Relaxed structures from a DFT study of these cases:
- Co (P63/mmc)
- pseudomorphic Co on Rh(111)

They can include metastable forms and reference structures, such as a clean host or a free molecule. Learned potentials proposed many of the starting structures, and made any amorphous part.

Whole layers (CoRh8, net moment 2.2 μB), relaxed in r2SCAN+rVV10 with the first 2 atoms held:
9
Lattice="2.6787 0 0 1.3393 2.3198 0 0 0 37.3" pbc="T T F"
Rh 1.339 0.773 2
Rh 2.679 1.547 4.187
Rh 1.339 2.319 6.355
Rh 1.34 0.773 8.553
Rh 2.679 1.549 10.741
Rh 1.34 2.319 12.927
Rh 1.34 0.764 15.106
Rh 2.679 1.562 17.346
Co 2.679 0.033 19.338

Whole layers (CoRh8, net moment 2.4 μB), relaxed in r2SCAN+rVV10 with the first 2 atoms held:
9
Lattice="2.6787 0 0 1.3393 2.3198 0 0 0 37.3" pbc="T T F"
Rh 1.339 0.773 2
Rh 2.679 1.547 4.187
Rh 2.678 0 6.355
Rh 1.339 0.774 8.552
Rh 2.677 1.547 10.741
Rh 2.678 0.001 12.924
Rh 1.34 0.775 15.111
Rh 2.667 1.542 17.331
Co 1.341 0.777 19.314

Whole layers (CoRh8, net moment 2.4 μB), relaxed in PBEsol with the first 2 atoms held:
9
Lattice="2.673 0 0 1.3365 2.3149 0 0 0 37.2213" pbc="T T F"
Rh 1.337 0.772 1.996
Rh 2.673 1.543 4.178
Rh 0 0 6.341
Rh 1.336 0.771 8.533
Rh 2.673 1.543 10.716
Rh 0 0 12.899
Rh 1.337 0.772 15.08
Rh 2.674 1.544 17.282
Co 1.34 0.774 19.253

Whole layers (CoRh8, net moment 2.4 μB), relaxed in rev-vdW-DF2 with the first 2 atoms held:
9
Lattice="2.6953 0 0 1.3476 2.3342 0 0 0 37.5313" pbc="T T F"
Rh 1.348 0.778 2.012
Rh 2.695 1.556 4.213
Rh 0 0 6.393
Rh 1.348 0.778 8.604
Rh 2.695 1.556 10.804
Rh 0 0 13.005
Rh 1.347 0.778 15.204
Rh 2.695 1.556 17.425
Co 1.347 0.778 19.415

Whole layers (CoRh8, net moment 2.5 μB), relaxed in RPBE with the first 2 atoms held:
9
Lattice="2.725 0 0 1.3625 2.36 0 0 0 37.946" pbc="T T F"
Rh 1.363 0.787 2.035
Rh 2.725 1.573 4.26
Rh 0 0 6.461
Rh 1.362 0.787 8.697
Rh 2.724 1.573 10.922
Rh 0 0 13.146
Rh 1.363 0.787 15.369
Rh 2.726 1.574 17.621
Co 1.367 0.789 19.635

Whole layers (Co2Rh8, net moment 3.9 μB), relaxed in r2SCAN+rVV10 with the first 2 atoms held:
10
Lattice="2.6787 0 0 1.3393 2.3198 0 0 0 37.3" pbc="T T F"
Rh 1.339 0.773 2
Rh 2.679 1.547 4.187
Rh 0 0 6.353
Rh 1.339 0.773 8.55
Rh 2.678 1.547 10.738
Rh 2.678 0 12.925
Rh 1.338 0.773 15.105
Rh 2.676 1.546 17.313
Co 1.337 0.773 19.367
Co 2.676 1.546 21.164

Whole layers (Co2Rh8, net moment 4.2 μB), relaxed in r2SCAN+rVV10 with the first 2 atoms held:
10
Lattice="2.6787 0 0 1.3393 2.3198 0 0 0 37.3" pbc="T T F"
Rh 1.339 0.773 2
Rh 2.679 1.547 4.187
Rh 0 0 6.354
Rh 1.339 0.773 8.552
Rh 2.679 1.547 10.741
Rh 0 0 12.928
Rh 1.339 0.773 15.111
Rh 2.677 1.546 17.318
Co 1.338 0.773 19.377
Co 4.015 2.318 21.174

Whole layers (Co2Rh8, net moment 3.7 μB), relaxed in PBEsol with the first 2 atoms held:
10
Lattice="2.673 0 0 1.3365 2.3149 0 0 0 37.2213" pbc="T T F"
Rh 1.337 0.772 1.996
Rh 2.673 1.543 4.178
Rh 0 0 6.34
Rh 1.337 0.772 8.532
Rh 2.673 1.543 10.714
Rh 0 0 12.9
Rh 1.336 0.772 15.075
Rh 2.673 1.543 17.27
Co 1.336 0.772 19.31
Co 2.673 1.543 21.106

Whole layers (Co2Rh8, net moment 3.8 μB), relaxed in rev-vdW-DF2 with the first 2 atoms held:
10
Lattice="2.6953 0 0 1.3476 2.3342 0 0 0 37.5313" pbc="T T F"
Rh 1.348 0.778 2.012
Rh 2.695 1.556 4.213
Rh 0 0 6.393
Rh 1.348 0.778 8.604
Rh 2.696 1.556 10.805
Rh 0 0 13.009
Rh 1.348 0.778 15.202
Rh 2.695 1.556 17.417
Co 1.348 0.778 19.476
Co 2.695 1.556 21.29

Whole layers (Co2Rh8, net moment 3.9 μB), relaxed in RPBE with the first 2 atoms held:
10
Lattice="2.725 0 0 1.3625 2.36 0 0 0 37.946" pbc="T T F"
Rh 1.363 0.787 2.035
Rh 2.725 1.573 4.26
Rh 2.725 0 6.46
Rh 1.362 0.787 8.697
Rh 2.724 1.573 10.922
Rh 2.724 0 13.149
Rh 1.361 0.786 15.366
Rh 2.724 1.573 17.609
Co 1.361 0.786 19.701
Co 2.724 1.573 21.548

Whole layers (Co3Rh8, net moment 6 μB), relaxed in r2SCAN+rVV10 with the first 2 atoms held:
11
Lattice="2.6787 0 0 1.3393 2.3198 0 0 0 37.3" pbc="T T F"
Rh 1.339 0.773 2
Rh 2.679 1.547 4.187
Rh 2.678 0 6.354
Rh 1.339 0.774 8.552
Rh 2.678 1.548 10.741
Rh 2.678 0.001 12.928
Rh 1.338 0.771 15.107
Rh 2.68 1.554 17.321
Co 1.347 0.801 19.361
Co 2.656 1.464 21.252
Co 1.35 2.305 23.062

Whole layers (Co3Rh8, net moment 5.8 μB), relaxed in r2SCAN+rVV10 with the first 2 atoms held:
11
Lattice="2.6787 0 0 1.3393 2.3198 0 0 0 37.3" pbc="T T F"
Rh 1.339 0.773 2
Rh 2.679 1.547 4.187
Rh 2.679 0 6.354
Rh 1.339 0.773 8.552
Rh 2.679 1.546 10.741
Rh 2.679 0.001 12.929
Rh 1.339 0.774 15.107
Rh 2.679 1.543 17.317
Co 1.343 0.747 19.366
Co 2.668 1.59 21.241
Co 1.335 0.757 23.054

Whole layers (Co3Rh8, net moment 5.6 μB), relaxed in PBEsol with the first 2 atoms held:
11
Lattice="2.673 0 0 1.3365 2.3149 0 0 0 37.2213" pbc="T T F"
Rh 1.337 0.772 1.996
Rh 2.673 1.543 4.178
Rh 0 0 6.34
Rh 1.337 0.771 8.533
Rh 2.673 1.543 10.716
Rh 1.337 2.314 12.902
Rh 1.337 0.771 15.079
Rh 2.673 1.542 17.276
Co 1.337 0.77 19.296
Co 2.672 1.54 21.204
Co 1.336 2.313 23.017

Whole layers (Co3Rh8, net moment 5.7 μB), relaxed in rev-vdW-DF2 with the first 2 atoms held:
11
Lattice="2.6953 0 0 1.3476 2.3342 0 0 0 37.5313" pbc="T T F"
Rh 1.348 0.778 2.012
Rh 2.695 1.556 4.213
Rh 1.346 2.33 6.393
Rh 1.343 0.769 8.604
Rh 2.689 1.543 10.805
Rh 1.34 2.318 13.008
Rh 1.339 0.76 15.202
Rh 2.686 1.537 17.419
Co 1.339 0.759 19.457
Co 2.687 1.54 21.38
Co 1.339 2.317 23.21

Whole layers (Co3Rh8, net moment 5.9 μB), relaxed in RPBE with the first 2 atoms held:
11
Lattice="2.725 0 0 1.3625 2.36 0 0 0 37.946" pbc="T T F"
Rh 1.363 0.787 2.035
Rh 2.725 1.573 4.26
Rh 4.086 2.359 6.461
Rh 1.36 0.784 8.697
Rh 2.722 1.57 10.923
Rh 4.084 2.356 13.149
Rh 1.358 0.782 15.367
Rh 2.72 1.567 17.614
Co 1.356 0.78 19.683
Co 2.718 1.566 21.651
Co 4.081 2.352 23.512

Whole layers (CoRh8, net moment 2.9 μB), relaxed in r2SCAN+rVV10 with the first 2 atoms held:
9
Lattice="2.6787 0 0 1.3393 2.3198 0 0 0 37.3" pbc="T T F"
Rh 1.339 0.773 2
Rh 2.679 1.547 4.187
Rh 2.678 0 6.356
Rh 1.339 0.773 8.554
Rh 2.678 1.546 10.741
Rh 2.678 0 12.918
Rh 1.339 0.773 15.132
Co 2.678 1.547 17.213
Rh 2.678 0 19.209

Whole layers (CoRh8, net moment 2.9 μB), relaxed in r2SCAN+rVV10 with the first 2 atoms held:
9
Lattice="2.6787 0 0 1.3393 2.3198 0 0 0 37.3" pbc="T T F"
Rh 1.339 0.773 2
Rh 2.679 1.547 4.187
Rh 0 0 6.357
Rh 1.339 0.773 8.555
Rh 2.679 1.547 10.741
Rh 0 0 12.918
Rh 1.339 0.773 15.145
Co 2.679 1.547 17.198
Rh 1.339 0.773 19.176

Whole layers (CoRh8, net moment 2.8 μB), relaxed in PBEsol with the first 2 atoms held:
9
Lattice="2.673 0 0 1.3365 2.3149 0 0 0 37.2213" pbc="T T F"
Rh 1.337 0.772 1.996
Rh 2.673 1.543 4.178
Rh 0 0 6.34
Rh 1.337 0.772 8.533
Rh 2.673 1.543 10.715
Rh 0 0 12.892
Rh 1.337 0.772 15.099
Co 2.673 1.543 17.136
Rh 1.337 0.772 19.107

Whole layers (CoRh8, net moment 2.8 μB), relaxed in rev-vdW-DF2 with the first 2 atoms held:
9
Lattice="2.6953 0 0 1.3476 2.3342 0 0 0 37.5313" pbc="T T F"
Rh 1.348 0.778 2.012
Rh 2.695 1.556 4.213
Rh 0 0 6.393
Rh 1.348 0.778 8.604
Rh 2.695 1.556 10.803
Rh 0 0 12.997
Rh 1.348 0.778 15.225
Co 2.695 1.556 17.28
Rh 1.348 0.778 19.268

Whole layers (CoRh8, net moment 3 μB), relaxed in RPBE with the first 2 atoms held:
9
Lattice="2.725 0 0 1.3625 2.36 0 0 0 37.946" pbc="T T F"
Rh 1.363 0.787 2.035
Rh 2.725 1.573 4.26
Rh 0 0 6.461
Rh 1.363 0.787 8.698
Rh 2.725 1.573 10.921
Rh 0 0 13.137
Rh 1.363 0.787 15.395
Co 2.725 1.573 17.487
Rh 1.362 0.787 19.502
